Relaxed surfaces of Sc4Sb3S (Cmmm)

Miller indices refer to the conventional cell with roughly a = 8.1 Å, b = 11.5 Å, c = 4.0 Å. A slab's termination, or an adsorbate's site, needn't be the most stable one. Unless it was free, the lattice is the bulk crystal's, which may come from another functional.

A (201) slab (4 S, 12 Sb and 16 Sc atoms), relaxed in r2SCAN:
32
Lattice="8.1019 0 0 0.0132 8.1019 0 0 0 23.6525" pbc="T T F"
Sb 7.097 3.01 7.238
Sb 3.021 7.092 7.238
Sb 7.099 7.087 7.417
Sc 4.996 1.054 7.678
S 3.009 3.004 7.683
Sc 1.062 4.994 7.678
Sc 5.014 5.006 7.691
Sc 1.034 1.033 7.848
Sc 2.977 2.972 10.3
Sc 7.15 2.965 10.285
Sc 2.977 7.145 10.285
S 1.002 1.001 10.426
Sc 7.158 7.147 10.434
Sb 5.061 1.003 10.472
Sb 1.011 5.06 10.472
Sb 5.072 5.063 10.463
Sc 0.957 0.955 13.218
Sb 3.043 3.038 13.189
Sb 7.104 3.042 13.181
Sb 3.054 7.099 13.181
S 7.113 7.101 13.226
Sc 5.138 0.956 13.367
Sc 0.965 5.137 13.367
Sc 5.138 5.129 13.353
Sc 7.081 7.069 15.804
Sc 3.101 3.096 15.961
Sc 7.053 3.108 15.975
S 5.106 5.098 15.97
Sc 3.119 7.048 15.975
Sb 1.017 1.015 16.236
Sb 5.094 1.009 16.414
Sb 1.018 5.092 16.414

A (010) slab (3 S, 9 Sb and 12 Sc atoms), relaxed in r2SCAN with the first 8 atoms held:
24
Lattice="4.0473 0 0 0 8.1225 0 0 0 29.308" pbc="T T F"
Sb 2.024 0 13.174
Sc 0 2.138 13.174
S 2.024 4.061 13.174
Sc 0 5.984 13.174
Sc 2.024 4.061 15.939
Sb 0 2.031 16.036
Sb 0 6.092 16.036
Sc 2.024 0 16.134
Sb 2.024 4.061 7.22
S 2.024 0 7.5
Sc 0 1.942 7.56
Sc 0 6.18 7.56
Sc 2.024 0 10.227
Sb 0 2.04 10.323
Sb 0 6.082 10.323
Sc 2.024 4.061 10.389
Sb 2.024 4.061 18.823
S 2.024 0 18.864
Sc 0 1.931 18.941
Sc 0 6.192 18.941
Sc 2.024 0 21.446
Sc 2.024 4.061 21.619
Sb 0 2.002 21.914
Sb 0 6.121 21.914
